Crystal record: SrCu2SiTe4 (I222)

This crystal was modelled from SrAg2SiTe4 (I222; itself a constructed crystal) by replacing Ag by Cu.

Structure relaxed by r2SCAN in our DFT code. Also run on that structure: TASK (GPAW). Relaxed separately: PBEsol (our DFT code) and the machine-learned potential PET-OMat-S.

Computing times, on virtual CPUs of a shared AMD EPYC server
Method | k-points | One run
r2SCAN (our DFT code) | 5×5×5 | 78 s on 1 CPU
r2SCAN (VASP) | 5×5×5 | not given
PBEsol (our DFT code) | 5×5×5 | 58 s on 1 CPU
TASK (GPAW) | 5×5×5 | not given
MS2 (GPAW) | 5×5×5 | not given
HSE06 (our DFT code) | 3×3×3 | 80 s on 1 CPU
PET-OMat-S | n/a | under 1 s on 1 CPU
One run is the wall time to compute the 8-atom cell from scratch, at fixed geometry with those k-points, plus any analysis of its bands, orbitals and charges, which differs between methods. Semilocal runs correct the energies, forces and stresses of HSE06 (our DFT code) for a coarse k-mesh, and a single run's time leaves them out.

A machine-learned potential finds that this structure, once disturbed, distorts and gains at least 28 meV per atom. Spin-orbit coupling is left out of the properties listed below, though the crystal holds Te. TASK is a meta-GGA for band gaps, whose exchange depends strongly on the kinetic energy density, with LDA correlation.

Orthorhombic, I222 (No. 23), with a = 7.025 Å, b = 7.912 Å, c = 8.533 Å
Si 2d (0, 1/2, 0)
Sr 2b (1/2, 0, 0)
Cu 4i (0, 0, 0.350)
Te 8k (0.288, 0.183, 0.331)

Sr has 8 Te at 3.50 to 3.53 Å; Si has 4 Te at 2.53 Å.

Property | Method and value
Band gap (eV) | r2SCAN gives 0.00, PBEsol gives 0.00, TASK gives 0.27
Formation energy (eV/atom) | r2SCAN gives −0.506, PBEsol gives −0.380, PET-OMat-S gives −0.426
Volume per atom (Å³) | r2SCAN gives 29.64, PBEsol gives 27.55, PET-OMat-S gives 29.68
Highest TO phonon at Γ (cm⁻¹) | r2SCAN gives 348, PBEsol gives 341, PET-OMat-S gives 339

It has no band gap in r2SCAN.

At 0 K, r2SCAN finds it unstable, with imaginary vibration at the zone centre (down to 47i cm⁻¹).